Relaxed structures from a DFT study of Al(N(CH3)3) adsorbed on W(110)

They can include metastable forms and reference structures, such as a clean host or a free molecule. Learned potentials proposed many of the starting structures, and made any amorphous part.

A slab (AlC3H9NW64), relaxed in rev-vdW-DF2 with the first 32 atoms held:
78
Lattice="10.9878 0 0 -3.6626 10.3594 0 0 0 25" pbc="T T F"
W 0 0 6
W 2.747 0 6
W 5.494 0 6
W 8.241 0 6
W -0.916 2.59 6
W 1.831 2.59 6
W 4.578 2.59 6
W 7.325 2.59 6
W -1.831 5.18 6
W 0.916 5.18 6
W 3.663 5.18 6
W 6.41 5.18 6
W -2.747 7.769 6
W 0 7.769 6
W 2.747 7.769 6
W 5.494 7.769 6
W 0.916 1.295 8.243
W 3.663 1.295 8.243
W 6.41 1.295 8.243
W 9.156 1.295 8.243
W 0 3.885 8.243
W 2.747 3.885 8.243
W 5.494 3.885 8.243
W 8.241 3.885 8.243
W -0.916 6.475 8.243
W 1.831 6.475 8.243
W 4.578 6.475 8.243
W 7.325 6.475 8.243
W -1.831 9.064 8.243
W 0.916 9.064 8.243
W 3.663 9.064 8.243
W 6.41 9.064 8.243
W 0.008 -0.001 10.49
W 5.495 0.004 10.491
W 8.252 0.016 10.46
W -0.916 2.59 10.488
W 1.835 2.582 10.49
W 4.578 2.59 10.489
W 7.322 2.597 10.49
W 0.904 5.164 10.46
W 3.662 5.176 10.491
W 6.398 5.188 10.496
W 9.148 5.18 10.49
W -2.747 7.77 10.489
W -0.003 7.768 10.491
W 2.747 7.77 10.484
W 5.497 7.771 10.491
W -0.904 10.351 10.496
W 9.156 1.295 12.645
W 0 3.885 12.645
W 1.78 6.401 12.64
W 3.714 9.136 12.642
W 0.917 1.294 12.662
W 3.67 1.282 12.666
W 6.398 1.312 12.663
W 2.758 3.868 12.665
W 5.487 3.899 12.666
W 8.239 3.886 12.662
W -0.935 6.48 12.664
W 4.561 6.488 12.725
W 7.31 6.477 12.666
W -1.816 9.062 12.666
W 0.933 9.053 12.727
W 6.429 9.059 12.665
Al 2.74 7.771 14.562
N 2.748 7.755 16.591
H 3.362 5.727 16.655
H 1.05 6.49 16.673
H 4.694 6.914 16.659
H 0.686 8.235 16.701
H 4.195 9.301 16.688
H 2.502 9.857 16.714
C 3.689 6.698 17.048
C 1.372 7.461 17.071
C 3.193 9.086 17.081
H 3.713 6.67 18.15
H 1.357 7.442 18.174
H 3.21 9.091 18.184

A slab (AlC3H9NW64), relaxed in rev-vdW-DF2 with the first 32 atoms held:
78
Lattice="10.9878 0 0 -3.6626 10.3594 0 0 0 25" pbc="T T F"
W 0 0 6
W 2.747 0 6
W 5.494 0 6
W 8.241 0 6
W -0.916 2.59 6
W 1.831 2.59 6
W 4.578 2.59 6
W 7.325 2.59 6
W -1.831 5.18 6
W 0.916 5.18 6
W 3.663 5.18 6
W 6.41 5.18 6
W -2.747 7.769 6
W 0 7.769 6
W 2.747 7.769 6
W 5.494 7.769 6
W 0.916 1.295 8.243
W 3.663 1.295 8.243
W 6.41 1.295 8.243
W 9.156 1.295 8.243
W 0 3.885 8.243
W 2.747 3.885 8.243
W 5.494 3.885 8.243
W 8.241 3.885 8.243
W -0.916 6.475 8.243
W 1.831 6.475 8.243
W 4.578 6.475 8.243
W 7.325 6.475 8.243
W -1.831 9.064 8.243
W 0.916 9.064 8.243
W 3.663 9.064 8.243
W 6.41 9.064 8.243
W 2.736 0.008 10.496
W 5.486 0 10.49
W -0.916 2.59 10.484
W 1.834 2.592 10.491
W 4.578 2.59 10.489
W 7.322 2.588 10.491
W -1.83 5.183 10.491
W 0.927 5.196 10.46
W 3.671 5.179 10.49
W 6.421 5.171 10.496
W -2.747 7.769 10.489
W -0.003 7.777 10.49
W 2.747 7.769 10.488
W 5.497 7.762 10.49
W 4.567 10.343 10.46
W 7.325 10.356 10.491
W 9.106 1.222 12.641
W 0.052 3.957 12.641
W 1.831 6.474 12.645
W 3.663 9.064 12.645
W 0.898 1.307 12.724
W 3.647 1.297 12.666
W 6.39 1.3 12.663
W 2.766 3.879 12.665
W 5.509 3.882 12.666
W 8.258 3.872 12.728
W -0.927 6.491 12.664
W 4.58 6.473 12.662
W 7.332 6.461 12.666
W 6.421 9.048 12.665
W -1.838 9.078 12.666
W 0.914 9.066 12.662
Al 10.068 2.594 14.564
H 0.389 0.847 16.606
H 1.241 2.415 16.626
N -0.875 2.55 16.592
H 8.94 0.786 16.669
H 8.011 2.306 16.738
H -0.031 4.492 16.702
H 9.175 4.445 16.761
C 0.374 1.866 17.018
C 8.924 1.803 17.083
C -0.896 3.947 17.103
H 0.421 1.825 18.119
H 8.938 1.762 18.185
H -0.861 3.942 18.206

A slab (AlC3H9NW64), relaxed in rev-vdW-DF2 with the first 32 atoms held:
78
Lattice="10.9878 0 0 -3.6626 10.3594 0 0 0 25" pbc="T T F"
W 0 0 6
W 2.747 0 6
W 5.494 0 6
W 8.241 0 6
W -0.916 2.59 6
W 1.831 2.59 6
W 4.578 2.59 6
W 7.325 2.59 6
W -1.831 5.18 6
W 0.916 5.18 6
W 3.663 5.18 6
W 6.41 5.18 6
W -2.747 7.769 6
W 0 7.769 6
W 2.747 7.769 6
W 5.494 7.769 6
W 0.916 1.295 8.243
W 3.663 1.295 8.243
W 6.41 1.295 8.243
W 9.156 1.295 8.243
W 0 3.885 8.243
W 2.747 3.885 8.243
W 5.494 3.885 8.243
W 8.241 3.885 8.243
W -0.916 6.475 8.243
W 1.831 6.475 8.243
W 4.578 6.475 8.243
W 7.325 6.475 8.243
W -1.831 9.064 8.243
W 0.916 9.064 8.243
W 3.663 9.064 8.243
W 6.41 9.064 8.243
W 0 0 10.484
W 2.75 0.002 10.491
W 5.494 0 10.489
W -0.915 2.594 10.491
W 1.843 2.606 10.46
W 4.586 2.589 10.49
W 7.337 2.582 10.496
W -1.831 5.18 10.489
W 0.912 5.187 10.49
W 3.663 5.18 10.488
W 6.413 5.172 10.49
W -0.011 7.778 10.496
W 2.739 7.77 10.49
W 5.483 7.754 10.461
W 8.24 7.766 10.491
W 4.575 10.358 10.491
W 0.968 1.368 12.64
W 2.747 3.885 12.645
W 4.578 6.475 12.645
W 6.359 8.992 12.642
W 3.682 1.29 12.665
W 6.424 1.292 12.666
W 9.173 1.282 12.726
W -0.011 3.901 12.664
W 5.496 3.884 12.662
W 8.248 3.871 12.666
W -0.923 6.488 12.666
W 1.829 6.476 12.662
W 7.336 6.458 12.664
W -1.85 9.076 12.725
W 0.9 9.066 12.666
W 3.643 9.069 12.663
Al -0.003 0.006 14.562
N 0.027 0.005 16.59
H 2.133 0.236 16.645
H -2.097 8.904 16.642
H 9.768 1.716 16.709
H 0.528 2.064 16.665
H 6.496 8.428 16.697
H 5.322 9.77 16.72
C -2.292 9.911 17.038
C -0.236 1.388 17.07
C 6.302 9.437 17.086
H -2.253 9.894 18.14
H -0.214 1.411 18.173
H 6.307 9.423 18.189
